Relaxed structures from a DFT study of an O vacancy holding one H in amorphous In-Ga-Zn oxide (In:Ga:Zn = 3:1:2)

They can include metastable forms and reference structures, such as a clean host or a free molecule. Learned potentials proposed many of the starting structures, and made any amorphous part.

A periodic cell (Ga12HIn36O95Zn24, charge +1), relaxed in HSE06:
168
Lattice="13.0442 0 0 0 13.0442 0 0 0 13.0442" pbc="T T T"
In 5.124 10.187 0.012
O 3.501 0.049 0.106
O 11.782 9.932 0.125
O 6.001 1.509 0.188
O 8.947 9.658 0.299
In 2.202 11.489 0.447
O 9 1.681 0.457
Ga 12.211 1.369 0.767
O 0.98 1.54 0.791
O 9.609 4.302 0.805
O 1.266 8.001 0.812
In 7.583 0.232 0.946
O 8.266 6.919 1.138
In 10.285 11.239 1.053
O 6.27 4.501 1.224
O 3.634 5.63 1.324
O 11.708 12.753 1.3
Ga 7.968 8.664 1.483
O 6.123 9.052 1.489
O 3.486 2.408 1.577
Zn 5.321 7.047 1.719
O 4.105 11.258 1.743
Ga 9.574 2.795 1.842
In 10.178 6.08 1.759
In 12.788 9.034 1.829
In 4.535 0.544 1.903
O 11.398 2.455 2.119
Zn 4.381 4.032 2.19
O 1.16 11.173 2.25
O 8.717 12.023 2.159
In 2.238 6.924 2.311
O 11.209 7.769 2.509
In 1.783 1.802 2.722
O 6.372 0.364 2.762
O 11.393 10.418 2.8
O 3.913 7.994 2.928
O 8.292 2.851 3.082
In 7.24 4.789 3.061
O 11.757 5.229 3.07
In 4.735 9.853 3.067
O 8.477 9.166 3.195
In 12.413 12.155 3.192
O 1.019 3.61 3.326
Ga 12.208 3.514 3.436
O 6.083 6.623 3.535
O 0.812 8.065 3.543
O 8.977 5.721 3.568
Zn 2.492 11.746 3.605
O 3.187 0.492 3.683
O 5.546 3.573 3.688
O 0.254 0.838 3.754
Zn 10.331 9.104 3.808
O 2.849 5.667 3.932
In 7.864 11.463 3.918
In 6.891 1.878 4.228
In 12.264 6.837 4.242
O 6.235 10.28 4.385
In 7.133 8.201 4.476
O 3.349 10.328 4.585
Ga 1.787 4.45 4.78
In 4.198 6.931 4.941
Zn 1.737 9.148 4.954
O 7.919 0.179 5.118
O 11.961 3.05 5.195
O 11.473 12.299 5.179
O 11.3 8.344 5.333
Zn 8.829 5.345 5.447
Zn 4.888 3.882 5.465
O 2.964 3.291 5.58
O 7.535 3.845 5.605
O 8.995 10.722 5.567
In 12.474 1.109 5.737
O 0.445 5.471 5.658
O 5.444 1.618 5.82
O 0.838 10.709 5.768
In 3.329 1.25 5.988
O 8.122 7.269 5.971
O 2.672 7.884 6.034
O 5.502 8.317 5.955
In 4.61 10.24 6.334
Zn 12.004 10.703 6.305
In 9.628 12.723 6.321
O 1.306 0.598 6.447
O 4.994 5.572 6.448
Zn 6.464 0.091 6.59
Zn 11.995 4.406 6.578
Zn 10.014 7.634 6.604
O 10.389 5.626 6.66
O 3.543 12.128 6.691
Zn 1.336 6.792 6.885
Ga 1.679 11.883 6.893
O 10.848 1.141 7.08
H 12.428 8.336 7.194
O 6.231 11.315 7.27
In 8.167 10.208 7.417
In 7.299 3.198 7.487
In 6.461 7.088 7.467
O 7.724 1.196 7.641
O 12.888 7.694 7.738
O 3.603 1.496 8.15
O 9.678 8.8 8.092
Zn 4.165 5.33 8.224
O 9.261 11.829 8.239
Zn 10.257 2.328 8.383
O 8.155 6.23 8.401
O 3.962 9.751 8.389
O 11.576 3.911 8.465
Ga 10.002 5.215 8.466
O 2.343 6.325 8.457
O 7.068 8.865 8.579
Zn 3.745 12.721 8.604
O 8.914 3.71 8.746
O 6.047 4.12 8.833
Zn 3.311 7.97 8.833
In 11.006 10.439 8.77
O 1.662 11.802 8.764
O 5.054 6.964 9.128
O 0.227 1.457 9.3
O 3.266 4.011 9.31
In 2.129 2.23 9.429
In 5.732 10.354 9.36
In 7.935 0.361 9.475
Ga 8.73 7.748 9.516
Zn 0.072 8.018 9.629
O 10.319 6.525 9.753
Zn 0.272 12.688 9.798
Zn 7.447 5.035 9.908
In 4.9 2.915 10.069
O 7.191 11.643 10.065
O 1.89 8.673 10.219
O 4.29 11.822 10.21
O 6.231 1.334 10.328
O 9.572 1.421 10.312
In 1.807 5.354 10.251
In 2.564 10.599 10.316
In 12.322 2.926 10.399
O 11.878 9.297 10.414
O 11.588 12.05 10.398
O 0.021 6.344 10.638
O 9.117 9.23 10.647
O 1.153 3.501 10.913
O 7.672 6.749 10.892
Zn 5.872 7.527 10.86
O 3.427 1.611 11.015
O 10.947 4.159 11.217
Ga 11.376 5.935 11.177
O 6.016 9.449 11.309
Ga 10.53 0.184 11.35
In 5.076 0.203 11.645
O 2.93 6.396 11.616
Zn 12.57 10.705 11.579
O 1.182 11.657 11.599
O 7.569 4.029 11.747
In 7.944 10.634 11.672
In 9.406 3.091 11.999
O 4.775 3.941 11.966
In 10.496 8.662 12.045
O 11.572 1.568 12.073
Zn 2.127 8.093 12.13
O 9.396 12.149 12.306
O 3.172 9.913 12.408
Ga 4.191 5.569 12.598
Zn 7.474 5.974 12.719
O 5.563 6.798 12.745
O 10.883 6.794 12.712
Zn 2.601 1.875 12.765
O 6.412 11.858 12.806
Ga 6.259 3.295 12.896

A periodic cell (Ga12HIn36O95Zn24, charge +1), relaxed in r2SCAN:
168
Lattice="13.0442 0 0 0 13.0442 0 0 0 13.0442" pbc="T T T"
O 3.322 0.118 0.126
O 11.749 9.985 0.081
O 8.905 9.655 0.217
In 2.225 11.375 0.502
O 8.935 1.709 0.634
O 1.195 8.009 0.721
In 7.56 0.172 0.825
Ga 12.155 1.468 0.772
O 0.886 1.809 0.851
O 9.623 4.26 1.029
In 10.252 11.228 1.042
O 8.211 6.93 1.079
O 11.741 12.769 1.136
O 6.331 4.442 1.289
O 3.655 5.67 1.267
Ga 7.928 8.677 1.417
O 3.498 2.499 1.479
O 6.079 9.013 1.462
O 4.176 11.305 1.623
Zn 5.271 7.057 1.677
In 4.49 0.581 1.827
In 12.704 9 1.777
In 10.023 6.125 1.884
Ga 9.483 2.74 2.068
Zn 4.452 4.085 2.145
O 8.681 12.004 2.109
In 2.213 6.954 2.21
O 11.33 2.327 2.305
O 1.257 11.122 2.346
O 6.345 0.383 2.593
O 11.155 7.76 2.569
In 1.887 1.99 2.728
O 11.364 10.425 2.748
O 3.812 8.107 2.916
In 4.689 9.959 3.046
In 12.516 12.159 2.955
O 8.46 9.149 3.111
O 11.468 5.179 3.312
O 8.308 2.846 3.425
O 0.889 3.662 3.395
In 7.179 4.714 3.361
Ga 12.093 3.504 3.543
O 5.882 6.522 3.497
O 0.785 8.081 3.452
O 0.708 0.606 3.726
O 5.459 3.454 3.686
O 8.698 6.122 3.693
O 3.43 0.698 3.765
Zn 2.385 12.104 3.753
O 2.784 5.694 3.851
In 7.901 11.359 3.875
Zn 10.313 9.218 3.956
In 6.732 1.653 4.223
In 12.259 6.852 4.248
In 7.151 7.99 4.298
O 6.232 10.198 4.367
O 3.304 10.558 4.571
Zn 1.834 9.216 4.667
Ga 1.76 4.521 4.797
In 4.096 6.972 4.899
O 11.976 12.222 4.979
O 7.761 0.021 5.05
O 11.947 2.915 5.307
O 9.254 10.469 5.292
O 11.485 8.428 5.38
Zn 4.885 3.936 5.476
H 0.208 11.318 5.467
O 2.912 3.341 5.569
Zn 8.875 5.75 5.627
In 12.698 1.034 5.662
O 7.379 4.476 5.667
O 0.426 5.536 5.68
O 2.548 7.991 5.939
O 5.447 8.245 5.902
O 0.913 10.73 5.896
In 3.502 1.357 6.043
O 5.603 2.076 6.035
O 8.052 7.615 6.091
In 4.679 10.224 6.265
O 1.501 0.581 6.448
O 4.792 5.596 6.47
In 10.679 11.592 6.475
Zn 12.096 4.372 6.617
O 10.53 5.691 6.646
Zn 1.226 6.976 6.888
Zn 12.46 9.671 6.888
O 3.768 12.202 6.875
Zn 7.564 12.523 6.86
In 8.202 9.587 7.006
Zn 10.968 7.523 7.099
Ga 1.925 11.941 7.066
In 7.233 3.144 7.244
O 6.446 10.965 7.201
O 11.294 0.522 7.318
In 6.364 6.926 7.425
O 8.01 1.157 7.717
O 12.826 7.998 7.732
Zn 9.995 1.787 7.824
O 9.121 11.437 7.896
O 9.171 3.443 8.13
Zn 3.866 5.395 8.14
O 9.766 8.609 8.102
O 3.566 1.627 8.189
O 8.124 5.999 8.345
O 4.012 9.73 8.308
Ga 10.043 5.054 8.407
O 11.789 4.157 8.496
O 2.185 6.448 8.471
O 7.121 8.627 8.632
O 1.201 11.657 8.708
Zn 4.352 13.021 8.669
O 6.173 3.922 8.863
Zn 3.292 8.028 8.884
Zn 12.566 12.746 8.866
O 4.965 6.867 9.127
O 0.086 1.459 9.237
In 5.835 10.296 9.24
In 10.458 10.308 9.205
O 3.093 4.06 9.266
In 1.977 2.178 9.441
Ga 8.668 7.601 9.44
Zn 0.096 8.091 9.64
In 7.72 0.593 9.686
O 10.28 6.465 9.668
O 5.754 1.095 9.942
Zn 7.345 5.01 9.926
O 7.299 11.672 9.942
In 4.737 2.973 9.978
In 12.147 2.96 10.242
In 1.642 5.353 10.241
O 1.881 8.779 10.174
O 4.257 11.794 10.167
In 2.417 10.778 10.262
O 11.341 12.087 10.319
O 9.355 1.495 10.525
O 11.872 9.338 10.467
O 9.139 9.263 10.576
O 12.994 6.461 10.702
Zn 5.85 7.512 10.778
O 0.992 3.482 10.897
O 7.658 6.729 10.861
O 3.302 1.679 11.036
Ga 11.302 5.954 11.15
O 10.813 4.196 11.162
O 6.065 9.431 11.224
Ga 10.422 0.249 11.413
Zn 12.545 10.857 11.517
O 2.841 6.409 11.564
In 7.89 10.653 11.628
In 4.855 0.193 11.666
O 7.593 4.049 11.766
O 1.173 11.635 11.755
O 4.795 3.997 11.886
O 11.434 1.668 12.11
Zn 2.099 8.147 12.057
In 10.488 8.648 12.071
In 9.435 3.124 12.199
O 3.182 9.857 12.374
O 9.277 12.205 12.359
Ga 4.142 5.607 12.507
Zn 2.413 1.936 12.726
Zn 7.424 5.955 12.706
O 5.54 6.81 12.678
O 10.779 6.758 12.717
O 6.336 11.852 12.697
Ga 6.236 3.33 12.885
O 6.013 1.503 12.994
In 5.121 10.115 12.982

A periodic cell (Ga12HIn36O95Zn24, charge +1), relaxed in HSE06:
168
Lattice="13.0442 0 0 0 13.0442 0 0 0 13.0442" pbc="T T T"
O 3.367 0.091 0.125
O 11.741 9.99 0.085
O 8.916 9.673 0.211
In 2.234 11.394 0.485
O 8.879 1.74 0.621
O 1.196 8.013 0.739
In 7.535 0.19 0.848
Ga 12.123 1.47 0.786
O 0.865 1.772 0.809
O 9.53 4.311 1.004
O 8.223 6.948 1.093
In 10.257 11.246 1.059
O 11.711 12.777 1.169
O 6.306 4.43 1.308
O 3.643 5.666 1.264
Ga 7.964 8.696 1.419
O 6.112 9.041 1.443
O 3.445 2.497 1.497
Zn 5.29 7.02 1.678
In 4.46 0.638 1.835
In 12.68 8.968 1.761
O 4.109 11.338 1.811
In 10.011 6.116 1.92
Ga 9.438 2.788 2.037
O 8.643 11.983 2.098
O 11.274 2.435 2.209
Zn 4.426 4.073 2.15
In 2.227 6.959 2.217
O 1.278 11.237 2.33
O 6.305 0.454 2.584
O 11.167 7.739 2.564
In 1.792 1.984 2.711
O 11.408 10.436 2.738
O 3.854 8.073 2.878
In 12.55 12.193 2.98
O 8.513 9.13 3.111
In 4.804 9.868 3.051
O 0.887 3.736 3.342
O 11.454 5.164 3.327
O 8.284 2.849 3.412
In 7.157 4.701 3.376
O 0.793 8.072 3.444
Ga 12.101 3.47 3.529
O 5.908 6.531 3.511
Zn 2.716 11.877 3.534
O 0.24 0.985 3.597
O 3.259 0.665 3.707
O 5.444 3.456 3.695
O 8.677 6.106 3.716
O 2.804 5.708 3.857
In 7.954 11.341 3.894
Zn 10.371 9.23 3.966
In 6.733 1.664 4.236
In 12.276 6.827 4.231
In 7.227 7.949 4.29
O 6.322 10.147 4.367
O 3.405 10.417 4.593
Zn 1.846 9.162 4.715
Ga 1.755 4.532 4.768
In 4.123 6.957 4.911
O 7.745 0.013 5.029
O 12.095 12.133 5.024
O 11.908 2.941 5.307
O 9.305 10.479 5.302
O 11.517 8.388 5.377
O 2.884 3.334 5.549
Zn 4.849 3.918 5.482
H 0.247 11.264 5.461
In 12.646 1.047 5.633
O 7.389 4.417 5.664
O 0.43 5.532 5.678
Zn 8.857 5.717 5.657
O 5.454 8.233 5.913
O 0.956 10.671 5.899
In 3.446 1.358 6.032
O 5.56 2.049 6.021
O 2.564 7.923 5.956
O 8.062 7.627 6.104
O 1.474 0.545 6.327
In 4.707 10.199 6.297
O 4.812 5.585 6.483
In 10.734 11.568 6.505
Zn 12.079 4.376 6.607
O 10.516 5.688 6.67
O 3.761 12.192 6.847
Zn 7.592 12.515 6.846
Zn 1.232 6.933 6.915
Zn 12.516 9.647 6.905
In 8.226 9.588 7.008
Ga 1.92 11.942 7.01
Zn 10.979 7.52 7.099
O 6.463 10.957 7.202
O 11.272 0.532 7.279
In 7.201 3.141 7.259
In 6.359 6.961 7.437
O 7.982 1.161 7.716
Zn 9.968 1.8 7.788
O 12.838 7.974 7.752
O 9.13 11.426 7.886
O 9.134 3.446 8.143
O 9.775 8.603 8.113
O 3.484 1.598 8.165
Zn 3.89 5.403 8.165
O 8.091 6.013 8.339
O 4.047 9.733 8.326
Ga 10.045 5.031 8.411
O 11.759 4.112 8.492
O 2.205 6.447 8.505
O 7.136 8.647 8.635
Zn 4.318 13.02 8.65
O 1.219 11.686 8.671
O 6.162 3.898 8.883
Zn 3.309 8.033 8.908
Zn 12.569 12.761 8.869
O 4.983 6.883 9.142
In 5.862 10.306 9.246
In 10.469 10.304 9.199
O 0.087 1.468 9.259
O 3.108 4.056 9.282
Ga 8.67 7.596 9.43
In 1.972 2.193 9.456
In 7.691 0.619 9.682
O 10.257 6.429 9.671
Zn 0.112 8.097 9.661
O 5.726 1.103 9.928
Zn 7.34 5.017 9.918
In 4.73 2.981 10.017
O 7.281 11.705 9.968
O 1.906 8.809 10.199
In 2.408 10.805 10.218
O 4.242 11.804 10.166
In 12.154 2.971 10.253
In 1.66 5.364 10.26
O 11.333 12.097 10.32
O 9.315 1.489 10.54
O 11.876 9.348 10.466
O 9.146 9.29 10.575
O 12.992 6.445 10.683
Zn 5.878 7.532 10.797
O 0.993 3.503 10.879
O 7.671 6.738 10.859
O 3.295 1.679 11.04
Ga 11.301 5.957 11.15
O 10.838 4.192 11.199
O 6.079 9.457 11.232
Ga 10.4 0.254 11.411
Zn 12.53 10.875 11.525
O 2.85 6.418 11.58
In 7.904 10.677 11.632
In 4.86 0.197 11.654
O 1.192 11.598 11.743
O 7.592 4.059 11.766
O 4.798 4.002 11.901
O 11.407 1.661 12.113
Zn 2.125 8.166 12.083
In 10.489 8.671 12.06
In 9.426 3.128 12.187
O 9.276 12.209 12.371
Ga 4.151 5.612 12.519
O 3.215 9.861 12.458
Zn 2.412 1.924 12.733
Zn 7.467 5.966 12.704
O 5.557 6.801 12.689
O 10.783 6.792 12.693
O 6.317 11.858 12.723
Ga 6.246 3.34 12.892
O 6.009 1.514 12.967
In 5.143 10.129 12.99

A periodic cell (Ga12HIn36O95Zn24, charge +1), relaxed in r2SCAN:
168
Lattice="13.0442 0 0 0 13.0442 0 0 0 13.0442" pbc="T T T"
O 6.019 1.489 0.024
O 3.337 0.085 0.095
O 11.762 9.88 0.124
O 8.909 9.588 0.231
In 2.167 11.409 0.446
O 8.943 1.728 0.721
In 7.614 0.161 0.778
Ga 12.163 1.379 0.799
O 0.913 1.686 0.841
O 1.237 7.962 0.763
O 9.67 4.252 1.05
O 8.198 6.885 1.089
In 10.264 11.16 1.072
O 11.755 12.692 1.191
O 3.711 5.646 1.313
O 6.328 4.377 1.394
Ga 7.905 8.632 1.42
O 6.053 8.991 1.444
O 3.525 2.429 1.512
O 4.149 11.264 1.565
Zn 5.303 7.016 1.704
In 4.499 0.488 1.841
In 12.791 9.035 1.842
In 10.051 6.123 1.872
Ga 9.543 2.751 2.111
O 8.694 11.995 2.103
Zn 4.47 4.009 2.171
O 1.143 11.019 2.242
O 11.387 2.301 2.316
In 2.236 6.896 2.254
O 11.201 7.743 2.536
O 6.371 0.27 2.624
In 1.879 1.892 2.733
O 11.34 10.367 2.784
O 3.816 8.075 2.959
In 4.638 9.948 3.017
O 8.428 9.153 3.099
In 12.402 12.115 3.091
O 1.01 3.71 3.203
O 11.493 5.153 3.287
In 7.213 4.745 3.401
O 8.355 2.875 3.463
Ga 12.218 3.516 3.453
O 5.918 6.546 3.549
O 0.82 8.06 3.512
O 3.383 0.599 3.725
O 8.748 6.125 3.705
O 0.721 0.475 3.767
O 5.493 3.441 3.778
In 7.786 11.373 3.79
O 2.824 5.665 3.914
Zn 2.2 12.046 3.852
Zn 10.233 9.293 3.998
In 6.777 1.674 4.128
In 12.243 6.842 4.203
In 7.106 8.091 4.344
O 6.172 10.219 4.346
O 3.318 10.576 4.54
Zn 1.887 9.234 4.689
Ga 1.725 4.467 4.762
In 4.105 6.982 4.938
O 11.476 12.477 4.891
O 7.903 0.044 5.061
O 12.362 3.015 5.22
O 9.149 10.59 5.248
O 11.417 8.421 5.341
Zn 4.766 3.973 5.449
O 2.899 3.276 5.525
O 0.443 5.581 5.64
Zn 8.867 5.864 5.641
In 12.595 1.004 5.7
O 7.449 4.463 5.705
O 0.923 10.757 5.768
O 5.587 1.576 5.917
O 5.432 8.301 5.938
In 3.416 1.248 5.981
O 2.594 8.03 6.001
O 8.098 7.748 6.083
In 9.765 12.574 6.079
Zn 12.746 9.48 6.308
In 4.609 10.252 6.308
O 1.415 0.555 6.472
Zn 12.086 4.395 6.537
O 4.839 5.598 6.468
Zn 6.634 13.023 6.62
O 10.534 5.737 6.655
O 10.829 1.133 6.831
Zn 1.263 6.945 6.878
O 3.642 12.151 6.891
In 8.315 9.803 7.03
Ga 1.759 11.871 7.026
Zn 10.97 7.577 7.133
O 6.373 11.175 7.175
In 7.285 3.215 7.308
In 6.412 7.058 7.43
O 7.819 1.201 7.625
O 12.843 8.086 7.638
O 9.482 11.489 7.868
O 3.616 1.654 8.106
O 9.849 8.732 8.123
Zn 10.305 2.272 8.184
Zn 4.032 5.361 8.205
O 8.155 6.151 8.288
O 11.621 3.978 8.354
Ga 10.016 5.138 8.413
O 2.24 6.388 8.426
O 4.024 9.728 8.399
O 8.943 3.621 8.591
O 7.185 8.785 8.571
O 1.262 11.451 8.732
Zn 4.257 13.029 8.667
O 6.098 4.046 8.827
Zn 3.307 7.98 8.842
O 5.02 6.929 9.11
O 0.283 1.311 9.215
In 5.882 10.37 9.235
O 3.192 4.086 9.343
In 10.457 10.419 9.318
In 2.064 2.25 9.383
Ga 8.71 7.688 9.417
In 7.751 0.56 9.553
H 10.821 1.559 9.595
Zn 0.086 8.116 9.566
O 10.325 6.508 9.661
Zn 0.153 12.611 9.837
Zn 7.489 4.969 9.858
O 7.456 11.618 9.898
O 5.788 1.105 9.951
In 4.826 2.984 10.057
In 12.136 2.78 10.219
In 1.665 5.371 10.221
O 1.89 8.667 10.183
In 2.573 10.62 10.192
O 4.317 11.813 10.16
O 11.876 9.33 10.45
O 11.385 12.066 10.505
O 12.996 6.471 10.624
O 9.154 9.261 10.606
O 0.94 3.506 10.76
O 7.697 6.741 10.799
Zn 5.878 7.506 10.79
O 8.94 1.375 10.974
O 3.324 1.691 11.032
O 10.862 4.147 11.147
Ga 11.339 5.896 11.131
O 6.059 9.436 11.217
Ga 10.335 0.256 11.467
O 2.851 6.355 11.609
Zn 12.574 10.717 11.64
O 1.156 11.672 11.56
In 4.902 0.216 11.664
In 7.893 10.638 11.663
O 7.605 4.099 11.815
O 4.822 3.951 11.973
Zn 2.077 8.088 12.077
In 10.483 8.583 12.085
O 11.407 1.625 12.171
In 9.447 3.124 12.228
O 3.134 9.882 12.322
O 9.293 12.117 12.438
Ga 4.173 5.576 12.543
Zn 7.491 5.981 12.635
Zn 2.47 1.905 12.75
O 10.776 6.692 12.693
O 5.576 6.778 12.673
O 6.337 11.841 12.683
Ga 6.294 3.318 12.951
In 5.093 10.112 12.962

A periodic cell (Ga12HIn36O95Zn24, charge +1), relaxed in HSE06:
168
Lattice="13.0442 0 0 0 13.0442 0 0 0 13.0442" pbc="T T T"
O 6.023 1.501 0.009
O 3.344 0.081 0.107
O 11.741 9.88 0.121
O 8.893 9.596 0.222
In 2.185 11.4 0.446
O 8.926 1.73 0.709
In 7.594 0.174 0.786
Ga 12.148 1.378 0.802
O 0.896 1.686 0.844
O 1.242 7.974 0.773
O 9.676 4.247 1.041
O 8.226 6.893 1.084
In 10.248 11.166 1.063
O 11.726 12.696 1.2
O 3.721 5.67 1.319
O 6.324 4.379 1.395
Ga 7.907 8.632 1.42
O 6.055 8.992 1.437
O 3.512 2.425 1.524
O 4.163 11.265 1.57
Zn 5.318 7.02 1.714
In 12.771 9.019 1.824
In 4.486 0.491 1.853
In 10.057 6.106 1.881
Ga 9.533 2.749 2.099
O 8.649 11.961 2.076
Zn 4.467 4.007 2.169
O 1.148 11.033 2.226
O 11.377 2.313 2.302
In 2.252 6.926 2.255
O 11.198 7.737 2.535
O 6.357 0.31 2.612
In 1.86 1.864 2.722
O 11.336 10.361 2.762
O 3.826 8.086 2.978
In 4.632 9.958 3.02
O 8.421 9.121 3.107
In 12.394 12.102 3.072
O 11.578 5.171 3.228
O 1.016 3.653 3.265
O 8.339 2.856 3.443
In 7.214 4.735 3.389
Ga 12.215 3.509 3.45
O 0.819 8.07 3.496
O 5.946 6.567 3.562
O 0.696 0.459 3.75
O 3.354 0.592 3.704
O 8.796 6.019 3.693
O 5.503 3.455 3.777
In 7.811 11.369 3.798
Zn 2.194 12.035 3.835
O 2.82 5.685 3.905
Zn 10.241 9.257 3.973
In 6.773 1.677 4.132
In 12.27 6.841 4.183
O 6.181 10.235 4.315
In 7.057 8.148 4.362
O 3.326 10.574 4.549
Zn 1.895 9.23 4.696
Ga 1.76 4.471 4.765
O 11.442 12.494 4.844
In 4.103 6.986 4.945
O 7.923 0.038 5.057
O 12.244 2.984 5.205
O 9.143 10.566 5.246
O 11.43 8.391 5.331
Zn 4.809 3.981 5.466
O 2.931 3.297 5.551
O 0.452 5.554 5.636
Zn 8.836 5.841 5.638
In 12.573 0.991 5.668
O 7.426 4.411 5.714
O 0.915 10.737 5.785
O 5.551 1.524 5.871
O 5.41 8.328 5.938
In 3.397 1.258 5.987
O 2.575 7.999 5.988
O 8.066 7.733 6.065
In 9.775 12.546 6.076
Zn 12.74 9.457 6.319
In 4.599 10.272 6.325
O 1.394 0.546 6.432
Zn 12.075 4.386 6.515
O 4.85 5.624 6.474
Zn 6.636 13.024 6.604
O 10.515 5.72 6.657
O 10.863 1.049 6.882
Zn 1.259 6.921 6.892
O 3.619 12.153 6.891
In 8.327 9.785 7.029
Ga 1.744 11.876 7.018
Zn 10.97 7.558 7.125
O 6.364 11.174 7.169
In 7.32 3.227 7.347
In 6.402 7.083 7.433
O 12.839 8.067 7.645
O 7.774 1.208 7.65
O 9.508 11.437 7.843
O 3.577 1.646 8.105
O 9.845 8.707 8.124
Zn 10.355 2.261 8.18
Zn 4.035 5.383 8.216
O 11.639 3.968 8.347
O 8.131 6.15 8.283
Ga 10.04 5.12 8.413
O 2.248 6.397 8.445
O 4.042 9.743 8.402
O 8.978 3.61 8.585
O 7.189 8.798 8.56
O 1.272 11.471 8.735
Zn 4.21 13.025 8.672
O 6.117 4.024 8.854
Zn 3.313 7.999 8.859
O 5.029 6.95 9.113
In 5.89 10.382 9.23
O 0.31 1.332 9.254
In 10.45 10.4 9.318
In 2.077 2.273 9.409
O 3.211 4.095 9.356
Ga 8.712 7.675 9.404
In 7.713 0.584 9.576
H 10.856 1.572 9.632
Zn 0.091 8.124 9.576
O 10.315 6.482 9.66
Zn 0.127 12.619 9.804
Zn 7.488 4.988 9.864
O 7.449 11.638 9.893
O 5.766 1.122 9.975
In 4.828 2.999 10.084
In 12.154 2.798 10.231
In 1.679 5.387 10.234
O 1.899 8.693 10.192
In 2.564 10.642 10.209
O 4.302 11.824 10.17
O 11.864 9.335 10.446
O 11.379 12.065 10.489
O 12.999 6.465 10.608
O 9.15 9.268 10.602
O 0.948 3.535 10.754
O 7.705 6.754 10.797
Zn 5.898 7.531 10.797
O 8.953 1.381 10.948
O 3.324 1.71 11.051
Ga 11.346 5.901 11.131
O 10.884 4.149 11.169
O 6.067 9.464 11.214
Ga 10.335 0.259 11.453
O 2.856 6.358 11.625
Zn 12.554 10.726 11.639
O 1.159 11.644 11.584
In 4.89 0.227 11.671
In 7.895 10.658 11.653
O 7.622 4.102 11.826
O 4.837 3.969 11.982
Zn 2.102 8.101 12.087
In 10.463 8.594 12.084
O 11.401 1.618 12.177
In 9.457 3.121 12.221
O 3.163 9.888 12.337
O 9.299 12.117 12.424
Ga 4.186 5.59 12.553
Zn 7.504 5.99 12.635
O 10.789 6.716 12.675
O 5.589 6.782 12.668
O 6.338 11.858 12.674
Zn 2.472 1.908 12.772
Ga 6.307 3.325 12.952
In 5.114 10.129 12.967
